Relaxed point defects in W (Im-3m)

Each is one defect in a periodic cell, named by the atoms that it adds and removes. Nearby atoms may have rearranged, and its site needn't be the most stable one. Unless it was free, the lattice is the bulk crystal's, which may come from another functional.

Se in place of one W atom (SeW53), relaxed in r2SCAN:
54
Lattice="0 0 -9.5066 0 9.5066 0 9.5066 0 0" pbc="T T T"
Se 0.005 0.002 -9.505
W 3.21 0.003 -9.505
W 6.306 0.003 -9.505
W 0.005 3.208 -9.505
W 3.172 3.17 -9.505
W 6.344 3.17 -9.505
W 0.005 6.304 -9.505
W 3.172 6.342 -9.505
W 6.344 6.343 -9.505
W 1.597 1.595 -7.912
W 4.758 1.595 -7.913
W 7.918 1.595 -7.912
W 1.597 4.756 -7.913
W 4.758 4.756 -7.926
W 7.919 4.756 -7.913
W 1.597 7.916 -7.912
W 4.758 7.917 -7.913
W 7.918 7.916 -7.912
W 0.005 0.003 -6.3
W 3.172 0.003 -6.338
W 6.344 0.003 -6.338
W 0.005 3.17 -6.338
W 3.171 3.169 -6.338
W 6.345 3.169 -6.339
W 0.005 6.343 -6.338
W 3.171 6.343 -6.339
W 6.345 6.343 -6.339
W 1.597 1.595 -4.752
W 4.758 1.581 -4.752
W 7.919 1.595 -4.752
W 1.583 4.756 -4.752
W 4.758 4.756 -4.751
W 7.933 4.756 -4.752
W 1.597 7.917 -4.752
W 4.758 7.931 -4.752
W 7.919 7.917 -4.752
W 0.005 0.003 -3.203
W 3.172 0.003 -3.165
W 6.344 0.003 -3.165
W 0.005 3.17 -3.165
W 3.171 3.169 -3.165
W 6.345 3.169 -3.165
W 0.005 6.342 -3.165
W 3.171 6.343 -3.165
W 6.345 6.343 -3.165
W 1.597 1.595 -1.591
W 4.758 1.595 -1.59
W 7.918 1.595 -1.591
W 1.597 4.756 -1.59
W 4.758 4.756 -1.577
W 7.919 4.756 -1.59
W 1.597 7.916 -1.591
W 4.758 7.917 -1.59
W 7.918 7.916 -1.591
